Relaxed crystal structures

Zr9VO20 (P1), relaxed in r2SCAN+U:
{"group": "P1", "cell": {"a": 6.427, "b": 6.939, "c": 8.3, "alpha": 80.92, "beta": 84.92, "gamma": 72.43}, "sites": [["Zr", "1a", 0, 0, 0], ["Zr", "1a", 0.0318, 0.4813, 0.9491], ["Zr", "1a", 0.2327, 0.2732, 0.5598], ["Zr", "1a", 0.3909, 0.594, 0.2152], ["Zr", "1a", 0.4432, 0.0791, 0.1481], ["Zr", "1a", 0.5786, 0.4105, 0.8057], ["Zr", "1a", 0.616, 0.8955, 0.7501], ["Zr", "1a", 0.7966, 0.1853, 0.4125], ["Zr", "1a", 0.8362, 0.6796, 0.3468], ["V", "1a", 0.1647, 0.7742, 0.6116], ["O", "1a", 0.0112, 0.8168, 0.8068], ["O", "1a", 0.0296, 0.6595, 0.1347], ["O", "1a", 0.1173, 0.0344, 0.4837], ["O", "1a", 0.1146, 0.2124, 0.1082], ["O", "1a", 0.1905, 0.6266, 0.431], ["O", "1a", 0.2198, 0.4663, 0.7364], ["O", "1a", 0.3006, 0.051, 0.7471], ["O", "1a", 0.3212, 0.8562, 0.054], ["O", "1a", 0.4003, 0.4161, 0.0213], ["O", "1a", 0.42, 0.2582, 0.34], ["O", "1a", 0.4631, 0.692, 0.6561], ["O", "1a", 0.5148, 0.8125, 0.3076], ["O", "1a", 0.596, 0.2236, 0.6202], ["O", "1a", 0.6412, 0.0562, 0.9395], ["O", "1a", 0.7165, 0.4556, 0.2483], ["O", "1a", 0.7084, 0.6231, 0.8981], ["O", "1a", 0.8078, 0.0145, 0.2203], ["O", "1a", 0.8095, 0.8597, 0.5361], ["O", "1a", 0.9042, 0.2719, 0.8514], ["O", "1a", 0.9103, 0.41, 0.5064]]}

Rb2MgV2O7 (P-421m), relaxed in r2SCAN+U:
{"group": "P-42_1m", "cell": {"a": 8.507, "c": 5.915}, "sites": [["Rb", "4e", 0.3406, 0.1594, 0.5102], ["Mg", "2a", 0, 0, 0], ["V", "4e", 0.1423, 0.3577, 0.9516], ["O", "2c", 0.5, 0, 0.1422], ["O", "4e", 0.1478, 0.3522, 0.2301], ["O", "8f", 0.0873, 0.1817, 0.8375]]}
